Relaxed structures from a DFT study of O on N's site next to a vacancy of Ga in GaN (P63mc)

They can include metastable forms, forms that only their symmetry keeps from distorting, and reference structures, such as a clean host or a free molecule. Many lattices were held, and may come from another functional. Learned potentials proposed many of the starting structures, and made any amorphous part.

A supercell with the defect (77 Ga, 77 N and 1 O atoms, net moment 2 μB), relaxed in HSE06:
155
Lattice="11.1438 -2.7574 5.1846 -1.592 -8.2721 10.3692 6.3679 -5.5148 -10.3692" pbc="T T T"
N 7.961 -6.435 -8.412
Ga 6.368 -7.353 -7.777
N 9.551 -7.351 -5.817
N 12.738 -7.354 -5.828
N 6.371 -7.348 -5.818
N 4.776 -4.593 -5.824
Ga 6.371 -9.194 -5.195
Ga 4.769 -6.432 -5.196
Ga 7.96 -6.429 -5.188
Ga 11.151 -6.433 -5.196
N 6.372 -9.194 -3.242
N 9.547 -9.194 -3.24
N 12.73 -9.188 -3.229
N 15.92 -9.192 -3.228
N 4.773 -6.429 -3.243
N 7.96 -6.416 -3.207
N 11.146 -6.429 -3.243
N 3.185 -3.676 -3.227
N 6.363 -3.673 -3.229
Ga 4.779 -10.109 -2.59
Ga 7.959 -10.111 -2.593
Ga 11.141 -10.11 -2.591
Ga 14.324 -10.115 -2.603
Ga 6.37 -7.35 -2.631
Ga 9.551 -7.35 -2.632
Ga 12.734 -7.353 -2.592
Ga 15.917 -7.355 -2.595
Ga 4.774 -4.597 -2.598
Ga 7.961 -4.57 -2.622
N 6.161 -7.481 -0.713
N 9.762 -7.481 -0.713
O 7.961 -4.35 -0.731
N 6.367 -12.872 -0.636
N 4.774 -10.123 -0.635
N 7.959 -10.121 -0.636
N 11.148 -10.12 -0.635
N 14.325 -10.108 -0.644
N 3.179 -7.349 -0.636
N 12.743 -7.347 -0.635
N 4.796 -4.592 -0.642
N 11.127 -4.592 -0.642
N 3.184 -1.837 -0.636
Ga 4.771 -11.96 0.002
Ga 7.958 -11.96 0.006
Ga 11.15 -11.957 0.001
Ga 14.33 -11.945 -0.003
Ga 3.188 -9.19 0.002
Ga 6.378 -9.238 0.038
Ga 9.542 -9.239 0.038
Ga 12.734 -9.19 0
Ga 4.753 -6.407 0.035
Ga 11.169 -6.406 0.036
Ga 14.333 -6.431 0.003
Ga 3.189 -3.672 0.002
Ga 6.353 -3.651 0.006
Ga 1.588 -0.923 0.002
N 6.379 -3.679 1.938
N 9.544 -3.679 1.939
N 9.554 -14.708 1.958
N 4.774 -11.953 1.957
N 7.96 -11.952 1.959
N 11.149 -11.952 1.956
N 14.333 -11.946 1.955
N 3.184 -9.192 1.957
N 6.366 -9.206 1.968
N 9.554 -9.206 1.969
N 12.737 -9.191 1.955
N 7.961 -6.454 2.028
N 1.592 -6.436 1.957
N 4.772 -6.434 1.965
N 11.15 -6.434 1.967
N 3.191 -3.677 1.956
Ga 6.367 -12.869 2.594
Ga 9.556 -12.868 2.592
Ga 12.741 -12.868 2.593
Ga 4.774 -10.112 2.599
Ga 7.96 -10.113 2.608
Ga 11.148 -10.113 2.599
Ga 14.33 -10.108 2.593
Ga 3.186 -7.354 2.599
Ga 12.735 -7.355 2.599
Ga 6.404 -7.34 2.57
Ga 9.517 -7.341 2.57
Ga 7.961 -4.654 2.559
Ga 1.595 -4.596 2.588
Ga 4.788 -4.597 2.593
Ga 11.134 -4.597 2.596
Ga 3.185 -1.838 2.593
Ga 6.376 -1.844 2.587
N 14.327 -15.63 4.544
N 9.555 -12.865 4.546
N 12.74 -12.868 4.548
N 1.585 -10.108 4.548
N 1.594 -4.597 4.542
N 4.78 -4.595 4.545
N 7.959 -4.587 4.545
N 11.142 -4.595 4.548
N 6.369 -12.865 4.554
N 4.77 -10.112 4.552
N 7.96 -10.111 4.558
N 11.146 -10.115 4.552
N 3.18 -7.353 4.551
N 6.354 -7.363 4.554
N 9.569 -7.363 4.555
N 12.747 -7.353 4.552
Ga 7.96 -6.438 5.148
Ga 12.737 -14.708 5.182
Ga 4.772 -11.946 5.182
Ga 7.966 -11.945 5.184
Ga 11.149 -11.95 5.186
Ga 3.18 -9.189 5.187
Ga 6.363 -9.188 5.188
Ga 9.555 -9.188 5.186
Ga 12.731 -9.191 5.189
Ga 1.592 -6.434 5.186
Ga 4.78 -6.438 5.184
Ga 11.143 -6.438 5.184
Ga 3.187 -3.683 5.176
Ga 6.375 -3.679 5.182
Ga 9.543 -3.683 5.183
N 12.734 -14.706 7.138
N 7.965 -11.947 7.141
N 11.145 -11.949 7.142
N 3.179 -9.19 7.141
N 6.366 -9.194 7.145
N 9.554 -9.192 7.142
N 1.589 -6.434 7.141
N 4.772 -6.432 7.141
N 7.959 -6.434 7.124
N 11.149 -6.432 7.141
Ga 9.555 -12.869 7.771
Ga 12.737 -12.868 7.777
Ga 1.588 -10.109 7.778
Ga 4.772 -10.102 7.78
Ga 7.962 -10.102 7.78
Ga 11.143 -10.108 7.779
Ga -0.003 -7.353 7.778
Ga 3.183 -7.35 7.778
Ga 6.371 -7.348 7.768
Ga 9.549 -7.348 7.766
N 4.769 -10.093 9.733
N 7.969 -10.094 9.733
N 11.143 -10.108 9.733
N 3.183 -7.35 9.733
N 6.373 -7.35 9.727
N 9.554 -7.345 9.725
Ga 7.979 -11.921 10.377
Ga 11.141 -11.942 10.371
Ga 3.179 -9.184 10.373
Ga 6.37 -9.185 10.367
Ga 9.556 -9.178 10.37
N 11.138 -11.949 12.324
N 6.37 -9.19 12.321
N 9.551 -9.19 12.325
Ga 7.956 -10.115 12.959

A supercell with the defect (77 Ga, 77 N and 1 O atoms), relaxed in HSE06:
155
Lattice="11.1438 -2.7574 5.1846 -1.592 -8.2721 10.3692 6.3679 -5.5148 -10.3692" pbc="T T T"
N 7.961 -6.435 -8.411
Ga 6.368 -7.354 -7.777
N 9.551 -7.352 -5.816
N 12.738 -7.354 -5.827
N 6.371 -7.349 -5.816
N 4.776 -4.593 -5.824
Ga 6.37 -9.196 -5.196
Ga 4.769 -6.432 -5.196
Ga 7.961 -6.43 -5.189
Ga 11.152 -6.433 -5.196
N 6.371 -9.196 -3.243
N 9.547 -9.196 -3.242
N 12.73 -9.189 -3.227
N 15.92 -9.193 -3.226
N 4.772 -6.43 -3.244
N 7.96 -6.418 -3.205
N 11.148 -6.431 -3.244
N 3.184 -3.677 -3.226
N 6.363 -3.674 -3.228
Ga 4.778 -10.111 -2.59
Ga 7.959 -10.113 -2.594
Ga 11.141 -10.111 -2.592
Ga 14.324 -10.116 -2.601
Ga 6.368 -7.353 -2.638
Ga 9.552 -7.353 -2.637
Ga 12.735 -7.353 -2.591
Ga 15.917 -7.355 -2.594
Ga 4.773 -4.598 -2.597
Ga 7.96 -4.572 -2.62
N 6.153 -7.485 -0.72
N 9.768 -7.485 -0.719
O 7.961 -4.356 -0.729
N 6.367 -12.873 -0.635
N 4.773 -10.123 -0.635
N 7.959 -10.122 -0.637
N 11.148 -10.121 -0.635
N 14.324 -10.109 -0.643
N 3.179 -7.35 -0.635
N 12.743 -7.348 -0.635
N 4.796 -4.592 -0.641
N 11.126 -4.593 -0.641
N 3.184 -1.837 -0.635
Ga 4.771 -11.961 0.004
Ga 7.958 -11.962 0.006
Ga 11.15 -11.958 0.003
Ga 14.329 -11.946 -0.002
Ga 3.187 -9.192 0.004
Ga 6.377 -9.241 0.039
Ga 9.542 -9.242 0.039
Ga 12.734 -9.191 0.002
Ga 4.75 -6.405 0.037
Ga 11.171 -6.405 0.038
Ga 14.333 -6.431 0.004
Ga 3.188 -3.672 0.003
Ga 6.353 -3.652 0.009
Ga 1.587 -0.924 0.003
N 6.379 -3.679 1.941
N 9.543 -3.679 1.942
N 9.554 -14.708 1.959
N 4.774 -11.952 1.959
N 7.96 -11.953 1.96
N 11.149 -11.952 1.957
N 14.332 -11.947 1.956
N 3.183 -9.193 1.958
N 6.366 -9.206 1.97
N 9.554 -9.206 1.969
N 12.737 -9.192 1.956
N 7.961 -6.452 2.019
N 1.592 -6.437 1.958
N 4.772 -6.435 1.967
N 11.149 -6.435 1.968
N 3.192 -3.678 1.956
Ga 6.368 -12.869 2.595
Ga 9.556 -12.869 2.593
Ga 12.74 -12.869 2.594
Ga 4.774 -10.112 2.6
Ga 7.96 -10.112 2.609
Ga 11.147 -10.112 2.6
Ga 14.329 -10.109 2.594
Ga 3.186 -7.355 2.6
Ga 12.734 -7.355 2.6
Ga 6.408 -7.338 2.572
Ga 9.512 -7.339 2.572
Ga 7.961 -4.659 2.561
Ga 1.596 -4.598 2.589
Ga 4.789 -4.598 2.594
Ga 11.133 -4.598 2.597
Ga 3.186 -1.839 2.594
Ga 6.376 -1.845 2.589
N 14.327 -15.63 4.545
N 9.555 -12.866 4.547
N 12.74 -12.869 4.549
N 1.585 -10.109 4.549
N 1.594 -4.599 4.542
N 4.781 -4.596 4.546
N 7.959 -4.587 4.549
N 11.142 -4.596 4.549
N 6.369 -12.866 4.555
N 4.77 -10.113 4.553
N 7.959 -10.112 4.558
N 11.146 -10.115 4.552
N 3.18 -7.354 4.552
N 6.355 -7.364 4.557
N 9.568 -7.363 4.557
N 12.747 -7.353 4.553
Ga 12.737 -14.709 5.183
Ga 11.148 -11.95 5.187
Ga 4.772 -11.946 5.183
Ga 7.966 -11.946 5.184
Ga 3.18 -9.19 5.188
Ga 6.364 -9.188 5.189
Ga 9.554 -9.188 5.187
Ga 12.73 -9.191 5.19
Ga 1.592 -6.435 5.187
Ga 4.78 -6.439 5.184
Ga 7.96 -6.438 5.152
Ga 11.143 -6.438 5.184
Ga 3.187 -3.685 5.174
Ga 6.375 -3.68 5.184
Ga 9.543 -3.683 5.185
N 12.734 -14.707 7.138
N 7.965 -11.947 7.142
N 11.144 -11.95 7.143
N 3.179 -9.191 7.142
N 6.366 -9.195 7.146
N 9.553 -9.194 7.144
N 1.589 -6.436 7.142
N 4.772 -6.433 7.142
N 7.959 -6.435 7.128
N 11.149 -6.433 7.143
Ga 9.555 -12.87 7.772
Ga 12.736 -12.869 7.778
Ga 1.587 -10.109 7.779
Ga 4.773 -10.104 7.782
Ga 7.962 -10.104 7.781
Ga 11.143 -10.109 7.779
Ga -0.003 -7.355 7.779
Ga 3.183 -7.352 7.779
Ga 6.371 -7.35 7.769
Ga 9.549 -7.35 7.767
N 4.769 -10.095 9.734
N 7.968 -10.096 9.734
N 11.142 -10.109 9.734
N 3.183 -7.351 9.734
N 6.373 -7.352 9.728
N 9.553 -7.347 9.726
Ga 7.977 -11.924 10.379
Ga 11.14 -11.943 10.372
Ga 3.179 -9.185 10.374
Ga 6.37 -9.186 10.368
Ga 9.556 -9.18 10.371
N 11.137 -11.951 12.325
N 6.37 -9.19 12.322
N 9.551 -9.191 12.326
Ga 7.956 -10.117 12.96
